Relaxed structures: I4/mcm Ta5Si3(110) on Aea2 Si2CN4(100)

1 cell of Ta5Si3(110) on 1 of Si2CN4(100), with [001] along [001]; the film is strained by −0.8% and −4.8% in the plane and +1.7% along its normal. The learned potential PET-MAD placed the film on the substrate, for up to three pairs of terminations. DFT then relaxed up to 6 Å on each side of the interface, with the rest of the substrate held and the rest of the film rigid, and the same atoms of each slab alone.

The interface (7 C, 28 N, 26 Si and 20 Ta atoms), relaxed in r2SCAN+rVV10:
81
Lattice="4.8351 0 0 2.4176 6.9684 0 0 0 46.08" pbc="T T F"
N 4.102 2.68 6.986
N 1.886 0.836 7.411
C 4.548 6.603 7.442
Si 2.612 2.332 7.48
N 4.683 5.425 7.472
Si 4.814 3.79 8.002
N 1.663 3.497 8.278
N 4.098 3.741 9.617
Si 2.419 4.102 9.736
N 2.147 5.763 9.92
C 7.036 6.93 10.219
N 4.607 1.131 10.505
Si 4.84 2.788 10.845
N 1.672 3.189 11.004
N 4.098 3.167 12.355
Si 2.423 2.816 12.51
N 2.144 1.196 12.894
C 2.175 0 13.036
N 4.561 5.772 13.177
Si 4.841 4.153 13.561
N 1.681 3.801 13.716
N 4.098 3.801 15.079
Si 2.423 4.153 15.233
N 2.144 5.772 15.618
C 4.593 0 15.759
N 4.561 1.196 15.9
Si 4.841 2.816 16.285
N 1.681 3.167 16.439
N 4.098 3.167 17.802
Si 2.423 2.816 17.957
N 2.144 1.196 18.341
C 2.175 0 18.482
N 4.561 5.772 18.623
Si 4.841 4.153 19.008
N 1.681 3.801 19.162
N 4.095 3.777 20.525
Si 2.415 4.094 20.692
N 4.553 1.116 21.072
C 6.988 6.881 21.135
N 2.102 5.679 21.186
Si 4.826 2.687 21.641
N 1.667 3.031 21.83
N 4.072 2.864 23.187
Si 2.402 2.55 23.296
N 2.01 0.93 23.677
N 4.537 5.463 23.862
C 4.432 6.706 24.166
Si 4.825 3.776 24.463
N 1.641 3.307 24.657
Ta 1.648 1.416 25.793
Ta 4.064 5.572 26.03
Si 6.559 6.928 26.119
Ta 1.637 4.341 26.754
Ta 4.029 2.435 27.047
Si 1.645 2.274 28.349
Si 4.127 4.607 28.45
Ta 2.885 6.921 28.472
Ta 5.303 6.931 28.469
Ta 4.1 2.431 29.872
Ta 1.696 4.394 29.869
Si 6.515 6.898 30.81
Ta 1.675 1.362 30.968
Ta 4.112 5.47 30.975
Si 2.896 3.413 31.998
Si 5.314 3.413 31.998
Ta 4.105 1.349 33.026
Ta 6.523 5.477 33.027
Si 4.106 6.896 33.217
Ta 1.688 2.425 34.098
Ta 4.106 4.401 34.098
Si 4.105 2.232 35.556
Si 1.685 4.593 35.557
Ta 2.903 6.896 35.573
Ta 5.308 6.897 35.573
Ta 1.692 2.418 37.005
Ta 4.108 4.407 37.002
Si 4.111 6.896 38.039
Ta 4.11 1.356 38.051
Ta 6.527 5.469 38.052
Si 2.899 3.413 39.169
Si 5.318 3.412 39.167

The strained slab of I4/mcm Ta5Si3(110) alone (12 Si and 20 Ta atoms), relaxed in r2SCAN+rVV10:
32
Lattice="4.8351 0 0 2.4176 6.9684 0 0 0 26.88" pbc="T T F"
Si 6.441 6.909 6.821
Ta 1.608 1.387 6.877
Ta 4.022 5.461 6.877
Ta 4.033 2.453 7.857
Ta 1.597 4.396 7.858
Si 1.608 2.24 9.312
Si 4.022 4.608 9.312
Ta 2.811 6.907 9.293
Ta 5.237 6.91 9.293
Ta 4.026 2.431 10.753
Ta 1.603 4.417 10.753
Si 6.441 6.908 11.655
Ta 1.598 1.366 11.852
Ta 4.032 5.483 11.852
Si 2.815 3.425 12.87
Si 5.232 3.425 12.87
Ta 4.023 1.36 13.899
Ta 6.441 5.489 13.9
Si 4.024 6.908 14.089
Ta 1.607 2.437 14.97
Ta 4.024 4.412 14.97
Si 4.023 2.243 16.428
Si 1.603 4.604 16.43
Ta 2.821 6.907 16.445
Ta 5.226 6.909 16.445
Ta 1.61 2.429 17.877
Ta 4.026 4.418 17.875
Ta 4.028 1.368 18.923
Ta 6.446 5.481 18.924
Si 4.029 6.907 18.912
Si 2.817 3.424 20.041
Si 5.236 3.423 20.039

The interface (7 C, 28 N, 26 Si and 20 Ta atoms), relaxed in r2SCAN+rVV10:
81
Lattice="4.8351 0 0 2.4176 6.9684 0 0 0 46.08" pbc="T T F"
N 4.102 2.68 6.915
N 1.886 0.836 7.34
Si 2.612 2.332 7.409
N 4.683 5.425 7.402
C 4.548 6.603 7.371
Si 4.814 3.79 7.931
N 1.663 3.497 8.207
N 4.098 3.741 9.547
Si 2.419 4.102 9.666
N 2.147 5.763 9.849
C 7.036 6.93 10.148
N 4.607 1.131 10.434
Si 4.84 2.788 10.774
N 1.672 3.189 10.934
N 4.098 3.167 12.285
Si 2.423 2.816 12.439
N 2.144 1.196 12.824
C 2.175 0 12.965
N 4.561 5.772 13.106
Si 4.841 4.153 13.49
N 1.681 3.801 13.645
N 4.098 3.801 15.008
Si 2.423 4.153 15.162
N 2.144 5.772 15.547
C 4.593 0 15.688
N 4.561 1.196 15.829
Si 4.841 2.816 16.214
N 1.681 3.167 16.368
N 4.098 3.167 17.731
Si 2.423 2.816 17.886
N 2.144 1.196 18.27
C 2.175 0 18.412
N 4.561 5.772 18.553
Si 4.841 4.153 18.937
N 1.681 3.801 19.092
N 4.108 3.769 20.462
Si 2.422 4.074 20.623
N 4.532 1.097 21.045
C 6.98 6.862 21.096
N 2.105 5.656 21.153
Si 4.846 2.678 21.585
N 1.695 2.971 21.721
N 4.098 2.887 23.142
Si 2.43 2.49 23.198
N 2.186 0.783 23.319
C 4.642 6.64 23.758
N 4.639 5.503 24.235
N 1.679 3.335 24.445
Si 4.833 3.724 24.493
Ta 2.079 3.754 26.369
Ta 4.463 5.487 26.447
Si 2.071 1.123 27.156
Ta 4.475 2.576 27.509
Ta 6.915 6.663 27.572
Si 5.694 4.607 28.536
Si 3.28 4.603 28.554
Ta 2.061 2.531 29.499
Ta 4.493 6.677 29.495
Si 4.484 1.131 29.735
Ta 4.493 3.62 30.626
Ta 2.067 5.583 30.635
Ta 0.857 1.124 32.096
Ta 3.279 1.124 32.095
Si 2.068 3.43 32.096
Si 4.486 5.785 32.096
Ta 4.486 3.621 33.559
Ta 2.068 5.594 33.557
Si 4.485 1.123 34.45
Ta 2.067 2.557 34.629
Ta 4.486 6.661 34.628
Si 3.275 4.609 35.693
Si 5.693 4.609 35.692
Ta 4.484 2.538 36.623
Ta 6.904 6.681 36.624
Si 2.066 1.127 36.826
Ta 2.068 3.617 37.847
Ta 4.488 5.603 37.844
Ta 0.853 1.125 39.086
Ta 3.277 1.123 39.092
Si 4.483 3.416 39.235
Si 2.067 5.801 39.233

The strained slab of I4/mcm Ta5Si3(110) alone (12 Si and 20 Ta atoms), relaxed in r2SCAN+rVV10:
32
Lattice="4.8351 0 0 2.4176 6.9684 0 0 0 25.92" pbc="T T F"
Ta 2.097 3.865 6.575
Ta 4.513 5.501 6.575
Si 2.096 1.199 7.135
Ta 4.508 2.649 7.618
Ta 6.937 6.717 7.618
Si 3.305 4.683 8.649
Si 5.722 4.683 8.646
Ta 2.086 2.6 9.551
Ta 4.524 6.766 9.551
Si 4.513 1.199 9.823
Ta 4.513 3.704 10.709
Ta 2.096 5.662 10.709
Ta 0.885 1.199 12.18
Ta 3.307 1.199 12.179
Si 2.096 3.505 12.18
Si 4.513 5.861 12.18
Ta 4.513 3.696 13.643
Ta 2.095 5.67 13.642
Si 4.513 1.199 14.534
Ta 2.095 2.633 14.713
Ta 4.514 6.736 14.713
Si 3.303 4.684 15.777
Si 5.72 4.685 15.777
Ta 4.512 2.614 16.707
Ta 6.931 6.756 16.709
Si 2.094 1.202 16.911
Ta 2.096 3.693 17.932
Ta 4.516 5.678 17.928
Ta 0.881 1.2 19.171
Ta 3.305 1.198 19.176
Si 4.51 3.491 19.32
Si 2.095 5.877 19.318

The interface (7 C, 28 N, 26 Si and 20 Ta atoms), relaxed in r2SCAN+rVV10:
81
Lattice="4.8351 0 0 2.4176 6.9684 0 0 0 46.08" pbc="T T F"
N 4.102 2.68 6.75
N 1.886 0.836 7.176
Si 2.612 2.332 7.244
N 4.683 5.425 7.237
C 4.548 6.603 7.206
Si 4.814 3.79 7.766
N 1.663 3.497 8.043
N 4.098 3.741 9.382
Si 2.419 4.102 9.501
N 2.147 5.763 9.684
C 7.036 6.93 9.983
N 4.607 1.131 10.27
Si 4.84 2.788 10.609
N 1.672 3.189 10.769
N 4.098 3.167 12.12
Si 2.423 2.816 12.274
N 2.144 1.196 12.659
C 2.175 0 12.8
N 4.561 5.772 12.941
Si 4.841 4.153 13.326
N 1.681 3.801 13.48
N 4.098 3.801 14.843
Si 2.423 4.153 14.998
N 2.144 5.772 15.382
C 4.593 0 15.523
N 4.561 1.196 15.665
Si 4.841 2.816 16.049
N 1.681 3.167 16.203
N 4.098 3.167 17.567
Si 2.423 2.816 17.721
N 2.144 1.196 18.106
C 2.175 0 18.247
N 4.561 5.772 18.388
Si 4.841 4.153 18.773
N 1.681 3.801 18.927
N 4.089 3.803 20.283
Si 2.426 4.221 20.425
N 2.204 5.879 20.698
C 4.631 0.072 21.012
N 4.59 1.235 21.333
Si 4.838 2.896 21.543
N 1.667 3.316 21.689
N 4.089 3.391 23.022
Si 2.414 3.102 23.238
N 4.688 6.116 23.276
C 2.214 0.332 23.517
N 2.098 1.509 23.769
Si 4.852 4.579 24.009
N 1.678 4.192 24.334
Si 1.859 4.472 26.098
Si 4.209 4.531 26.215
Si 3.011 0.989 27.291
Ta 5.426 2.405 27.301
Ta 3.005 6.559 27.307
Ta 5.451 5.478 28.249
Ta 3.014 3.454 28.269
Ta 4.221 1.001 29.748
Si 5.429 3.323 29.746
Si 3.026 5.633 29.747
Ta 1.803 0.994 29.753
Ta 3.016 3.499 31.22
Ta 5.426 5.459 31.218
Si 3.013 0.995 32.103
Ta 5.431 2.415 32.293
Ta 3.014 6.543 32.291
Si 1.805 4.479 33.323
Si 4.223 4.48 33.322
Ta 3.013 2.415 34.351
Ta 5.432 6.544 34.352
Si 0.594 0.995 34.543
Ta 5.432 3.495 35.438
Ta 3.014 5.464 35.439
Ta 1.8 0.995 36.903
Ta 4.228 0.994 36.904
Si 3.011 3.286 36.868
Si 5.428 5.672 36.867
Ta 5.433 3.507 38.327
Ta 3.014 5.451 38.327
Ta 3.015 2.405 39.293
Ta 5.432 6.557 39.295
Si 0.6 0.993 39.361

The strained slab of I4/mcm Ta5Si3(110) alone (12 Si and 20 Ta atoms), relaxed in r2SCAN+rVV10:
32
Lattice="4.8351 0 0 2.4176 6.9684 0 0 0 26.88" pbc="T T F"
Si 4.215 4.481 6.846
Si 1.798 4.481 6.85
Si 3.006 0.997 7.964
Ta 5.419 2.419 7.957
Ta 3.011 6.544 7.957
Ta 3.012 3.461 8.965
Ta 5.418 5.501 8.965
Ta 1.797 0.999 10.442
Ta 4.215 0.995 10.442
Si 5.422 3.322 10.415
Si 3.008 5.641 10.415
Ta 3.011 3.499 11.905
Ta 5.418 5.464 11.905
Si 3.005 0.997 12.788
Ta 5.424 2.418 12.977
Ta 3.006 6.545 12.976
Si 1.798 4.482 14.007
Si 4.215 4.482 14.006
Ta 3.006 2.418 15.035
Ta 5.425 6.546 15.036
Si 0.587 0.998 15.227
Ta 5.424 3.498 16.122
Ta 3.006 5.466 16.123
Ta 1.792 0.997 17.586
Ta 4.221 0.996 17.588
Si 3.004 3.288 17.552
Si 5.421 5.675 17.551
Ta 5.426 3.509 19.011
Ta 3.007 5.454 19.011
Si 0.593 0.995 20.045
Ta 3.008 2.407 19.977
Ta 5.424 6.56 19.979
